Relaxed point defects in Be2SnSiAs4 (I-4)

Each is one defect in a periodic cell, named by the atoms that it adds and removes. Nearby atoms may have rearranged, and its site needn't be the most stable one. Unless it was free, the lattice is the bulk crystal's, which may come from another functional.

V in place of one Sn atom (As24Be12Si6Sn5V, charge +1), loosely relaxed in r2SCAN:
48
Lattice="2.737 -8.211 -5.4868 2.737 8.211 -5.4868 8.211 -2.737 5.4868" pbc="T T T"
Be 5.45 -2.731 -8.208
As 3.993 -3.931 -6.93
As 6.885 -1.446 -6.837
As 4.088 1.447 -6.838
Sn 5.469 -5.463 -5.474
Be 8.218 -2.752 -5.463
V 5.489 0.008 -5.501
Be 2.735 2.739 -5.462
As 4.071 -1.373 -4.144
As 6.888 1.398 -4.125
As 3.924 -6.962 -4.041
As 7.044 -4.004 -4.028
As 12.511 -4.008 -4.049
As 9.441 -1.498 -4.029
As 3.904 4.016 -4.025
Si 5.521 -2.715 -2.755
Be 8.223 -0.051 -2.756
Be 2.737 0.035 -2.762
Be 8.196 5.462 -2.753
Si 5.471 -8.185 -2.728
Be 2.777 -5.474 -2.746
Be 8.224 -5.489 -2.747
Si 10.971 -2.772 -2.726
Si 5.421 2.723 -2.743
As 4.223 -4.253 -1.474
As 1.289 -1.194 -1.481
As 9.686 1.164 -1.477
As 6.719 4.27 -1.472
As 6.761 -6.661 -1.441
As 9.673 -4.292 -1.445
As 6.742 -1.179 -1.433
As 4.184 1.181 -1.435
Sn 8.238 -8.21 0.001
Be 5.475 -5.496 -0.041
Be 10.945 -5.464 -0.028
Sn 8.193 -2.753 0.011
Sn 2.736 -2.735 -0.003
Be 5.458 -0.004 -0.001
Sn 8.208 2.72 -0.004
As 9.743 -1.255 1.447
As 6.656 1.247 1.449
As 9.787 -6.725 1.469
As 6.634 -4.248 1.457
As 4.263 -1.262 1.47
Si 8.214 -5.48 2.736
Si 8.197 -0.004 2.747
As 6.94 -1.563 4.029
Be 8.223 -2.743 5.459

V in place of one Sn atom (As24Be12Si6Sn5V, charge -1, atomic moments summing to 1.8 μB), relaxed in r2SCAN:
48
Lattice="2.737 -8.211 -5.4868 2.737 8.211 -5.4868 8.211 -2.737 5.4868" pbc="T T T"
Be 5.493 -2.723 -8.216
Si 8.203 -0.02 -8.211
Be 5.463 2.716 -8.219
As 4.003 -3.923 -6.93
As 6.906 -1.483 -6.879
As 4.051 1.492 -6.874
Sn 5.476 -5.475 -5.481
Be 2.748 -2.72 -5.486
Be 8.187 -2.735 -5.496
V 5.485 0.005 -5.507
Sn 10.943 0 -5.471
Be 2.755 2.726 -5.494
Be 8.199 2.706 -5.49
Sn 5.476 5.459 -5.485
As 4.012 -1.423 -4.104
As 6.949 1.427 -4.088
As 3.931 -6.965 -4.034
As 7.021 -3.993 -4.026
As 12.492 -3.996 -4.027
As 9.396 -1.497 -4.035
As 3.916 3.991 -4.026
Be 8.215 -5.48 -2.751
Si 5.456 -2.719 -2.757
Be 2.764 -0.02 -2.775
Be 8.196 0.002 -2.772
Si 5.486 2.721 -2.761
Be 8.206 5.465 -2.752
Si 10.962 -2.715 -2.718
Si 10.952 2.728 -2.739
As 4.217 -4.291 -1.453
As 9.685 -4.29 -1.451
As 1.281 -1.193 -1.456
As 6.744 -1.194 -1.45
As 4.204 1.19 -1.453
As 9.685 1.173 -1.452
As 9.679 -9.76 -1.446
As 6.748 -6.666 -1.449
As 6.721 4.289 -1.449
Sn 8.21 -2.742 0.002
Be 0.005 -0.01 -0.013
Be 5.474 -0.007 -0.02
Sn 8.215 2.741 -0.014
As 4.283 -1.258 1.448
As 6.667 1.25 1.443
As 9.771 -6.73 1.453
As 6.661 -4.234 1.45
As 9.762 -1.258 1.455
Si 8.214 0 2.747

V in place of one Sn atom (As24Be12Si6Sn5V, atomic moments summing to 1 μB), loosely relaxed in r2SCAN:
48
Lattice="2.737 -8.211 -5.4868 2.737 8.211 -5.4868 8.211 -2.737 5.4868" pbc="T T T"
Be 5.464 -2.731 -8.221
Si 8.205 -0.002 -8.218
Be 5.486 2.724 -8.229
As 3.998 -3.927 -6.928
As 6.875 -1.453 -6.875
As 4.08 1.443 -6.875
Sn 5.471 -5.469 -5.476
Be 2.75 -2.71 -5.499
Be 8.182 -2.736 -5.477
V 5.478 -0.004 -5.496
Be 2.751 2.711 -5.477
Be 8.187 2.685 -5.507
Sn 5.466 5.46 -5.482
As 4.051 -1.394 -4.085
As 6.896 1.379 -4.076
As 3.926 -6.965 -4.039
As 7.032 -4.004 -4.021
As 12.491 -4.006 -4.042
As 9.414 -1.497 -4.037
As 3.901 3.995 -4.027
Be 2.745 -0.003 -2.756
Be 8.204 -0.038 -2.757
Be 8.219 -5.49 -2.745
Si 10.954 -2.751 -2.729
Si 5.49 -2.731 -2.742
Si 5.441 2.719 -2.746
Si 10.949 2.719 -2.739
Be 8.194 5.456 -2.749
As 9.675 -9.772 -1.451
As 4.213 -4.286 -1.453
As 1.276 -1.201 -1.461
As 9.684 1.155 -1.459
As 6.705 4.281 -1.457
As 6.748 -6.669 -1.443
As 9.675 -4.294 -1.444
As 6.745 -1.202 -1.428
As 4.19 1.179 -1.435
Sn 8.227 -8.21 0.009
Sn 8.194 -2.764 0.021
Be 5.465 -0.014 -0.005
Sn 8.204 2.727 -0.01
As 9.786 -6.721 1.461
As 6.633 -4.263 1.463
As 4.271 -1.267 1.457
As 9.749 -1.268 1.457
As 6.66 1.242 1.45
Si 8.205 -0.006 2.751
Be 8.215 -2.749 5.467
